Relaxed crystal structures

Zr3TiSb5 (P63/mcm), relaxed in r2SCAN:
{"group": "P6_3/mcm", "cell": {"a": 8.981, "c": 5.834}, "sites": [["Sb", "4d", "1/3", "2/3", 0], ["Sb", "6g", 0.2731, 0, 0.25], ["Zr", "6g", 0.6229, 0, 0.25], ["Ti", "2b", 0, 0, 0]]}

Zr3TiGe5 (P63/mcm), relaxed in r2SCAN:
{"group": "P6_3/mcm", "cell": {"a": 8.323, "c": 5.425}, "sites": [["Ge", "4d", "1/3", "2/3", 0], ["Ge", "6g", 0.2702, 0, 0.25], ["Zr", "6g", 0.613, 0, 0.25], ["Ti", "2b", 0, 0, 0]]}

Zr3V2Sn3N (P63/mcm), relaxed in r2SCAN:
{"group": "P6_3/mcm", "cell": {"a": 8.245, "c": 5.504}, "sites": [["V", "4d", "1/3", "2/3", 0], ["Zr", "6g", 0.2231, 0, 0.25], ["Sn", "6g", 0.588, 0, 0.25], ["N", "2b", 0, 0, 0]]}

Mg2Zr3Sn3N (P63/mcm), relaxed in r2SCAN:
{"group": "P6_3/mcm", "cell": {"a": 8.389, "c": 5.768}, "sites": [["Mg", "4d", "1/3", "2/3", 0], ["Zr", "6g", 0.2185, 0, 0.25], ["Sn", "6g", 0.5928, 0, 0.25], ["N", "2b", 0, 0, 0]]}

Mg2Zr3Sb3N (P63/mcm), relaxed in r2SCAN:
{"group": "P6_3/mcm", "cell": {"a": 8.344, "c": 5.885}, "sites": [["Mg", "4d", "1/3", "2/3", 0], ["Zr", "6g", 0.2137, 0, 0.25], ["Sb", "6g", 0.5947, 0, 0.25], ["N", "2b", 0, 0, 0]]}

Li2Zr3Sn3N (P63/mcm), relaxed in PBEsol:
{"group": "P6_3/mcm", "cell": {"a": 8.29, "c": 5.464}, "sites": [["Li", "4d", "1/3", "2/3", 0], ["Zr", "6g", 0.2195, 0, 0.25], ["Sn", "6g", 0.5867, 0, 0.25], ["N", "2b", 0, 0, 0]]}

Li2Zr3Sn3N (P63/mcm), relaxed in r2SCAN:
{"group": "P6_3/mcm", "cell": {"a": 8.342, "c": 5.545}, "sites": [["Li", "4d", "1/3", "2/3", 0], ["Zr", "6g", 0.2206, 0, 0.25], ["Sn", "6g", 0.5862, 0, 0.25], ["N", "2b", 0, 0, 0]]}
